Relaxed surfaces of Zr4CrV3As4 (Pm)

Miller indices refer to the conventional cell with roughly a = 6.8 Å, b = 3.7 Å, c = 8.1 Å, beta = 89.7°. A slab's termination, or an adsorbate's site, needn't be the most stable one. Unless it was free, the lattice is the bulk crystal's, which may come from another functional.

A (101) slab (8 As, 2 Cr, 6 V and 8 Zr atoms, net moment 1.4 μB), relaxed in r2SCAN with the first 10 atoms held:
24
Lattice="3.6664 0 0 0 10.5327 0 0 0 24.1708" pbc="T T F"
As 0 8.114 9.998
V 1.833 6.406 10.469
Zr 0 3.988 10.979
Zr 1.833 9.58 11.379
As 0 1.126 11.459
As 1.833 5.078 12.712
Zr 0 7.169 12.761
Zr 1.833 2.234 13.169
Cr 0 10.348 13.714
As 1.833 8.658 14.137
As 1.833 0.667 7.432
Zr 0 2.685 7.771
Zr 1.833 8.542 8.06
Cr 0 6.046 8.474
As 1.833 4.314 8.894
V 0 0.004 9.108
V 1.833 1.84 9.818
V 0 4.372 14.329
V 1.833 6.213 15.056
As 0 1.924 15.257
V 1.833 0.191 15.626
Zr 0 8.223 16.075
Zr 1.833 3.518 16.407
As 0 5.551 16.714

A (112) slab (20 As, 5 Cr, 15 V and 20 Zr atoms, net moment 3.7 μB), relaxed in r2SCAN with the first 18 atoms held:
60
Lattice="7.7037 0 0 3.5297 10.342 0 0 0 26.4588" pbc="T T F"
As 3.198 0.645 11.231
V 8.154 6.553 11.36
As 9.708 8.58 11.38
As 4.201 4.791 12.552
V 5.765 6.796 12.563
As 7.176 2.347 12.668
Zr 1.544 4.179 12.892
Zr 7.614 9.201 13.087
V 1.685 1.124 13.226
Cr 10.497 10.233 13.237
Zr 4.536 2.147 13.347
Zr 2.911 7.168 13.547
As 4.983 8.983 13.758
V 6.409 4.549 13.886
As 7.964 6.576 13.906
As 2.456 2.787 15.079
V 4.02 4.792 15.089
As 5.431 0.343 15.194
As 7.542 8.734 7.416
As 2.967 6.317 7.531
V 5.595 0.227 7.814
Zr 4.988 8.048 7.959
Zr 7.587 2.829 8.235
Cr 2.653 3.872 8.17
As 4.882 2.581 8.35
V 5.161 5.063 8.323
Zr 8.019 6.102 8.329
As 0.241 0.095 8.6
Zr 2.85 0.747 8.555
V 9.809 8.429 8.893
V 7.507 8.802 10.016
As 5.957 6.779 10.071
As 8.921 4.349 10.188
Zr 3.283 6.169 10.363
Zr 5.832 0.844 10.511
V 3.467 3.109 10.639
Cr 0.963 1.86 10.671
Zr 6.271 4.126 10.81
Zr 4.645 9.169 11
Zr 7.518 2.174 15.427
Zr 5.896 7.225 15.635
V 3.507 9.497 15.791
Zr 2.788 0.165 15.903
Cr 8.694 8.222 15.85
Zr 8.888 5.174 16.071
As 3.263 6.993 16.236
V 4.673 2.542 16.425
As 6.21 4.579 16.393
V 2.358 2.93 17.549
As 0.686 0.914 17.794
Zr 5.776 0.248 17.878
Zr 4.107 5.206 18.113
As 7.251 8.758 18.058
Cr 6.977 6.278 18.221
V 9.526 7.521 18.178
Zr 4.549 8.53 18.201
Zr 7.172 3.274 18.485
V 3.023 0.772 18.66
As 9.171 5.073 18.915
As 4.611 2.612 19.035

A (11-2) slab (20 As, 5 Cr, 15 V and 20 Zr atoms, net moment 6.1 μB), relaxed in r2SCAN with the first 18 atoms held:
60
Lattice="7.7037 0 0 -3.45 10.3689 0 0 0 26.4142" pbc="T T F"
As 2.689 1.24 11.215
V 4.154 5.699 11.337
As 5.667 3.647 11.355
Cr 1.732 5.433 12.54
As 0.196 7.441 12.539
As 3.18 9.889 12.651
Zr -2.443 8.058 12.886
Zr 3.595 3.035 13.078
V 1.135 0.766 13.185
V 6.449 1.993 13.218
Zr 0.522 10.083 13.323
Zr -1.15 5.055 13.512
As 0.944 3.252 13.735
As 3.922 5.66 13.875
V 2.409 7.711 13.856
Cr -0.012 7.445 15.06
As -1.549 9.454 15.059
As 4.885 1.532 15.17
As 3.568 3.421 7.371
As -1.009 5.961 7.538
Cr 5.154 1.52 7.63
Zr 1.028 4.164 7.951
Zr 3.649 9.401 8.202
Zr 4.033 6.048 8.342
V 1.196 7.141 8.309
V -1.328 8.392 8.302
Zr 2.332 1.091 8.531
As 0.926 9.627 8.464
As -0.26 1.764 8.624
V 5.823 3.792 8.855
Cr 3.484 3.369 9.972
As 1.957 5.408 10.072
As 4.894 7.88 10.191
Zr -0.713 6.061 10.373
Zr 5.359 1.027 10.538
V 0.454 0.009 10.638
V -0.565 9.144 10.641
Zr 2.238 8.096 10.794
Zr 0.576 3.033 10.972
Zr 3.528 10.072 15.432
Zr 1.884 5.023 15.612
V -0.582 2.752 15.745
V 4.696 3.989 15.769
Zr 2.218 1.707 15.867
Zr 4.831 7.055 16.047
As -0.769 5.263 16.188
As 2.171 7.673 16.349
V 0.661 9.733 16.437
Cr -1.681 9.37 17.604
As 0.114 1.015 17.783
Zr 5.221 1.632 17.86
As 3.2 3.478 17.999
V 5.46 4.752 18.082
V 2.999 5.958 18.069
Zr 0.1 7.011 18.065
Zr 0.475 3.731 18.158
Zr 3.114 8.951 18.453
V 2.465 1.136 18.659
As 5.16 7.2 18.882
As 0.579 9.636 19.039

A (10-1) slab (8 As, 2 Cr, 6 V and 8 Zr atoms, net moment 2 μB), relaxed in r2SCAN with the first 10 atoms held:
24
Lattice="3.6664 0 0 0 10.5908 0 0 0 24.0986" pbc="T T F"
As 0 9.566 9.98
V 1.833 0.698 10.417
Zr 0 3.127 10.975
As 0 6.013 11.415
Zr 1.833 8.08 11.373
As 1.833 2.036 12.683
Zr 0 10.545 12.712
Zr 1.833 4.913 13.104
V 0 7.319 13.677
As 1.833 9.032 14.091
As 1.833 6.499 7.444
Zr 0 4.47 7.747
Zr 1.833 9.188 8.025
V 0 1.067 8.53
As 1.833 2.811 8.841
Cr 0 7.157 9.09
V 1.833 5.25 9.809
Cr 0 2.751 14.287
V 1.833 0.857 15.009
As 0 5.197 15.21
V 1.833 6.944 15.579
Zr 0 9.431 16.04
Zr 1.833 3.577 16.329
As 0 1.549 16.629

A (001) slab (8 As, 2 Cr, 6 V and 8 Zr atoms, net moment 4.4 μB), relaxed in r2SCAN with the first 10 atoms held:
24
Lattice="3.6664 0 0 0 6.7753 0 0 0 29.8966" pbc="T T F"
As 1.833 1.8 11.815
V 1.833 4.311 12.454
V 0 2.586 13.392
As 0 5.087 14.054
Zr 1.833 0.334 14.294
Zr 1.833 3.697 15.602
As 0 1.697 15.848
Cr 0 5.983 16.504
V 1.833 0.969 17.462
As 1.833 5.229 18.074
As 0 1.647 7.676
Zr 1.833 3.628 7.662
Cr 0 5.902 8.388
V 1.833 0.944 9.309
As 1.833 5.214 9.998
Zr 0 3.182 10.225
Zr 0 6.549 11.561
Zr 0 3.215 18.339
Zr 0 6.597 19.661
As 1.833 1.868 19.905
V 1.833 4.365 20.6
V 0 2.611 21.475
Zr 1.833 0.359 22.227
As 0 5.112 22.209

A (111) slab (16 As, 4 Cr, 12 V and 16 Zr atoms, net moment 4.5 μB), relaxed in r2SCAN with the first 18 atoms held:
48
Lattice="7.7037 0 0 1.7848 8.7123 0 0 0 26.6275" pbc="T T F"
As 0.711 1.843 11.422
As 1.493 6.205 11.359
Zr 7.125 4.406 11.684
Zr 5.757 1.356 11.924
As 4.474 3.944 12.2
As 5.471 8.25 12.241
V 2.919 1.999 12.768
Zr 2.831 8.256 12.949
V 7.684 7.241 13.13
Cr 5.262 6.065 13.497
Zr 2.379 5.034 13.654
V 0.53 2.58 13.849
As 6.67 0.658 14.42
As 7.452 5.019 14.358
Zr 5.38 3.221 14.683
Zr 4.012 0.171 14.923
As 2.729 2.758 15.199
As 3.726 7.064 15.24
Cr 8.719 8.261 7.617
Zr 5.98 7.306 7.888
V 4.002 4.978 8.057
As 2.383 3.067 8.344
As 3.305 7.442 8.286
Zr 1.201 5.575 8.784
Zr 7.509 2.508 9.033
As 5.352 0.814 9.091
As 6.276 4.941 9.094
Zr 2.743 0.726 9.921
V 4.587 3.157 9.857
V 9.399 8.412 10.167
Cr 7.014 7.27 10.45
Zr 4.167 6.204 10.639
V 2.254 3.77 10.88
V 1.205 0.826 15.735
Zr 8.75 7.083 15.961
V 5.932 6.034 16.168
Cr 3.546 4.874 16.483
Zr 8.429 3.869 16.723
V 6.563 1.402 16.761
As 5.835 3.726 17.497
As 6.64 8.328 17.515
Zr 3.651 2.064 17.578
Zr 3.995 7.709 17.811
As 1.063 1.535 18.281
As 1.841 5.928 18.429
V 8.903 8.378 18.594
Zr 6.857 5.959 18.728
V 4.134 5.002 18.764

A (110) slab (16 As, 4 Cr, 12 V and 16 Zr atoms, net moment 3.7 μB), relaxed in r2SCAN with the first 16 atoms held:
48
Lattice="7.7037 0 0 0.0399 8.1022 0 0 0 27.6525" pbc="T T F"
V 2.275 4.539 11.814
Zr 2.791 1.385 12.102
Zr 7.125 5.443 12.352
V 7.644 0.509 12.646
As 4.474 5.204 13.002
As 0.711 2.965 13.056
Cr 5.262 7.655 13.422
Zr 5.757 2.698 13.703
Zr 2.379 6.755 13.949
V 2.919 3.608 14.25
As 7.452 7.002 14.609
As 3.686 1.126 14.671
V 0.53 4.548 15.038
Zr 1.046 1.394 15.326
Zr 5.38 5.451 15.576
V 5.899 0.518 15.87
Zr 5.953 6.73 7.735
V 6.325 3.628 8.014
As 7.12 1.101 8.071
As 3.27 7.028 8.063
V 4.082 4.587 8.756
Zr 4.531 1.35 8.969
Zr 1.176 5.473 9.171
V 1.594 0.43 9.419
As 2.391 2.95 9.663
As 6.265 5.23 9.882
Cr 7.013 7.679 10.162
Zr 7.482 2.668 10.481
Zr 4.135 6.769 10.735
V 4.635 3.597 11.011
As 1.488 6.998 11.396
As 5.432 1.114 11.465
As 2.744 5.234 16.202
As 6.671 2.97 16.258
Cr 3.571 7.673 16.669
Zr 3.989 2.732 16.916
Zr 0.659 6.742 17.181
V 1.211 3.621 17.413
As 1.874 1.12 17.821
As 5.783 7.02 18.026
V 6.574 4.489 18.232
Zr 6.967 1.474 18.501
Zr 3.626 5.447 18.725
V 4.059 0.553 18.972
As 1.017 5.199 19.528
As 4.876 3.038 19.586
Zr 2.151 2.735 19.88
Cr 1.739 7.733 19.893

A (102) slab (12 As, 3 Cr, 9 V and 12 Zr atoms, net moment 2.9 μB), relaxed in r2SCAN with the first 12 atoms held:
36
Lattice="3.6664 0 0 0 15.7491 0 0 0 25.0144" pbc="T T F"
Zr 1.833 1.618 10.986
V 0 4.014 11.371
V 1.833 5.976 11.454
Zr 0 8.359 11.825
Cr 0 15.265 12.301
Zr 0 11.951 12.453
As 0 1.988 13.019
As 1.833 9.961 13.099
As 0 5.817 13.224
As 1.833 13.81 13.259
Zr 1.833 3.829 13.837
V 1.833 0.533 14.029
Zr 1.833 11.88 7.565
V 1.833 0.191 8.035
V 0 13.982 7.955
Zr 0 2.408 8.428
Cr 0 9.545 8.73
Zr 0 6.142 9.165
As 1.833 4.129 9.524
As 0 11.983 9.576
As 1.833 8.025 9.727
As 0 0.015 9.789
Zr 1.833 13.808 10.384
V 1.833 10.496 10.511
Zr 1.833 7.436 14.461
V 0 9.814 14.855
V 1.833 11.776 14.932
Zr 0 14.144 15.349
Cr 0 5.295 15.777
Zr 0 1.966 15.908
As 1.833 0.015 16.553
As 0 7.815 16.568
As 0 11.724 16.701
As 1.833 3.822 16.767
Zr 1.833 9.716 17.099
V 1.833 6.272 17.318

A (10-2) slab (12 As, 3 Cr, 9 V and 12 Zr atoms, net moment 1.2 μB), relaxed in r2SCAN with the first 12 atoms held:
36
Lattice="3.6664 0 0 0 15.8269 0 0 0 24.9553" pbc="T T F"
Zr 1.833 13.384 10.968
V 1.833 8.955 11.442
Cr 0 10.959 11.364
Zr 0 6.573 11.841
V 0 15.47 12.298
Zr 0 3.006 12.442
As 0 12.983 13.009
As 1.833 4.983 13.097
As 0 9.156 13.202
As 1.833 1.126 13.251
Zr 1.833 11.122 13.838
V 1.833 14.468 13.987
Zr 1.833 3.148 7.574
Cr 0 0.93 7.893
V 1.833 14.755 8.006
Zr 0 12.542 8.472
V 0 5.362 8.831
Zr 0 8.823 9.189
As 1.833 10.827 9.518
As 0 2.936 9.568
As 1.833 6.922 9.716
As 0 14.979 9.767
Zr 1.833 1.093 10.402
V 1.833 4.45 10.514
Zr 1.833 7.552 14.439
V 1.833 3.148 14.908
Cr 0 5.144 14.853
Zr 0 0.778 15.341
V 0 9.682 15.735
Zr 0 13.038 15.879
As 0 7.167 16.541
As 1.833 14.973 16.523
As 0 3.237 16.664
As 1.833 11.151 16.739
Zr 1.833 5.256 17.037
V 1.833 8.688 17.299

A (010) slab (12 As, 3 Cr, 9 V and 12 Zr atoms, net moment 3.2 μB), relaxed in r2SCAN with the first 12 atoms held:
36
Lattice="6.7753 0 0 0.0453 8.1022 0 0 0 24.166" pbc="T T F"
Zr 3.174 1.381 11.166
Zr 6.546 2.69 11.166
V 2.586 4.536 11.166
As 5.087 5.198 11.166
As 1.697 6.991 11.166
Cr 5.983 7.647 11.166
V 0.924 0.504 13
As 5.183 1.115 13
As 1.8 2.958 13
V 4.311 3.598 13
Zr 0.334 5.438 13
Zr 3.697 6.746 13
As 5.135 5.149 7.403
As 1.757 7.042 7.394
Cr 6.036 7.678 7.472
Zr 3.076 1.362 7.612
Zr 6.437 2.749 7.611
V 2.68 4.516 7.695
As 5.175 1.098 9.329
Zr 0.347 5.443 9.309
Zr 3.724 6.739 9.306
V 0.95 0.496 9.353
As 1.769 2.944 9.358
V 4.33 3.579 9.392
Zr 3.157 1.375 14.847
V 2.567 4.548 14.78
As 5.123 5.224 14.833
As 1.725 6.992 14.801
Zr 6.515 2.688 14.854
Cr 5.973 7.661 14.871
V 0.817 0.461 16.5
V 4.191 3.629 16.475
Zr 0.492 5.395 16.564
Zr 3.761 6.779 16.583
As 1.739 2.961 16.742
As 5.101 1.101 16.802

A (20-1) slab (16 As, 4 Cr, 12 V and 16 Zr atoms, net moment 6.1 μB), relaxed in r2SCAN with the first 18 atoms held:
48
Lattice="3.6664 0 0 0 17.5989 0 0 0 26.5099" pbc="T T F"
Zr 1.833 9.945 10.888
As 1.833 7.072 11.334
Zr 1.833 2.34 11.421
Zr 0 5.09 11.975
As 0 0.378 12.07
Zr 0 15.089 12.499
Cr 0 8.223 12.641
V 1.833 12.604 12.682
As 0 10.829 12.771
As 1.833 4.052 13.738
V 0 2.292 13.847
V 1.833 6.653 13.889
Zr 1.833 17.423 14.008
Zr 1.833 9.818 14.54
As 1.833 14.55 14.453
Zr 0 12.568 15.094
As 0 7.856 15.189
Zr 0 4.968 15.619
As 1.833 6.672 7.395
V 0 4.932 7.695
V 1.833 9.219 7.767
Zr 1.833 2.352 7.912
As 1.833 17.212 8.123
Zr 1.833 12.523 8.492
As 0 10.528 8.865
Zr 0 15.247 8.929
Zr 0 7.609 9.357
Cr 0 0.743 9.511
V 1.833 5.11 9.558
As 0 3.328 9.666
As 1.833 14.202 10.64
V 0 12.424 10.715
V 1.833 16.791 10.742
V 1.833 2.464 15.819
Cr 0 15.687 15.778
As 0 0.678 15.876
As 1.833 11.545 16.841
V 0 9.784 16.966
V 1.833 14.142 17.034
Zr 1.833 7.344 17.149
As 1.833 4.385 17.648
Zr 1.833 17.26 17.606
Zr 0 2.355 18.019
As 0 15.303 18.365
Zr 0 12.528 18.588
Cr 0 5.671 18.814
V 1.833 9.968 18.863
As 0 8.234 19.124

A (201) slab (16 As, 4 Cr, 12 V and 16 Zr atoms, net moment 1.9 μB), relaxed in r2SCAN with the first 18 atoms held:
48
Lattice="3.6664 0 0 0 17.5289 0 0 0 26.545" pbc="T T F"
Zr 1.833 2.573 10.929
As 1.833 5.424 11.339
Zr 1.833 10.119 11.405
Zr 0 7.406 12.007
As 0 12.08 12.099
Zr 0 14.955 12.492
V 0 4.266 12.667
V 1.833 17.415 12.724
As 0 1.657 12.782
As 1.833 8.418 13.763
V 1.833 5.791 13.904
Cr 0 10.157 13.862
Zr 1.833 12.629 14.061
Zr 1.833 2.647 14.537
As 1.833 15.481 14.47
Zr 0 17.463 15.139
As 0 4.607 15.231
Zr 0 7.482 15.624
As 1.833 5.834 7.407
Cr 0 7.573 7.616
V 1.833 3.297 7.799
Zr 1.833 10.16 7.95
As 1.833 12.89 8.145
Zr 1.833 0.009 8.485
As 0 1.991 8.869
Zr 0 14.836 8.945
Zr 0 4.908 9.356
V 0 11.739 9.53
V 1.833 7.377 9.59
As 0 9.141 9.664
Cr 0 0.085 10.707
As 1.833 15.855 10.653
V 1.833 13.244 10.762
V 0 14.325 15.812
V 1.833 9.959 15.884
As 0 11.731 15.916
As 1.833 0.934 16.884
Cr 0 2.69 17.037
V 1.833 15.845 17.037
Zr 1.833 5.14 17.203
Zr 1.833 12.732 17.644
As 1.833 8.044 17.675
Zr 0 10.045 18.093
As 0 14.7 18.426
Zr 0 17.434 18.606
V 0 6.763 18.782
V 1.833 2.48 18.923
As 0 4.222 19.175
